Computed properties of Sr3Bi2Te6 (R-3m)

This crystal was derived from Sr3Bi2Se6 (R-3m; itself a constructed crystal) by replacing Se by Te.

VASP relaxed the cell in HSE06+D3, with PBE PAW potentials (Sr_sv, Te_GW, Bi_d), a 450 eV cutoff, Gaussian smearing of 0.02 eV, 25% exact exchange screened at 0.2 1/Å, and energies, forces and stresses corrected to twice the k-points along each axis by r2SCAN's change. A copy was also relaxed with r2SCAN+D3(BJ) (VASP) and the machine-learned potential MACE-MPA-0+D3(BJ).

Computing times, on virtual CPUs of a shared Intel Xeon server
Method | k-points | One run
HSE06+D3 (VASP) | 3×3×3 | 9 min on 16 CPUs
r2SCAN+D3(BJ) (VASP) | 6×6×6 | 2.9 min on 6 CPUs
r2SCAN+rVV10 (VASP) | 6×6×6 | 30 min on 4 CPUs
TASK (VASP) | 6×6×6 | 3.4 min on 4 CPUs
HSEsol (VASP) | 4×4×4 | 20 min on 16 CPUs
MACE-MPA-0+D3(BJ) | n/a | under 1 s on 1 CPU
One run is the wall time to compute the 11-atom cell from scratch, at fixed geometry with those k-points, plus any analysis of its bands, orbitals and charges, which differs between methods. Semilocal runs correct the energies, forces and stresses of HSE06+D3 (VASP) for a coarse k-mesh, and a single run's time leaves them out.

Spin-orbit coupling is left out of the properties listed below, though the crystal holds Bi and Te. HSE06+D3 (VASP): In tests on layered crystals, this functional mostly had a layer's own lattice within 1%, but put the layers 2 to 3% too far apart. The HSE06+D3 k-mesh is coarse, which can put its gap about 0.1 eV off.

data_Sr3Bi2Te6
_symmetry_space_group_name_H-M 'R-3m'
_symmetry_Int_Tables_number 166
_cell_length_a 4.562
_cell_length_b 4.562
_cell_length_c 65.706
_cell_angle_alpha 90
_cell_angle_beta 90
_cell_angle_gamma 120
loop_
_atom_site_label
_atom_site_fract_x
_atom_site_fract_y
_atom_site_fract_z
Te1 0 0 0.0906
Te2 0 0 0.1884
Te3 0 0 0.3635
Sr1 0 0 0
Sr2 0 0 0.2731
Bi1 0 0 0.454

Property | HSE06+D3 | r2SCAN+D3(BJ) | MACE-MPA-0+D3(BJ)
Band gap (eV) | 1.05 | 0.84 | n/a
Formation energy (eV/atom) | n/a | −1.210 | −1.043
Volume per atom (Å³) | 35.89 | 36.10 | 35.22
Bulk modulus (GPa) | n/a | n/a | 37

In HSE06+D3 the gap is direct; the valence edge is mainly Te p. Local-orbital LDA in the program SIESTA disagrees on the band gap, giving 0.50 eV. Rev-vdW-DF2 in the program VASP disagrees on the band gap, giving 0.57 eV.

At 0 K, MACE-MPA-0+D3(BJ) finds no imaginary vibration in a supercell of 44 atoms.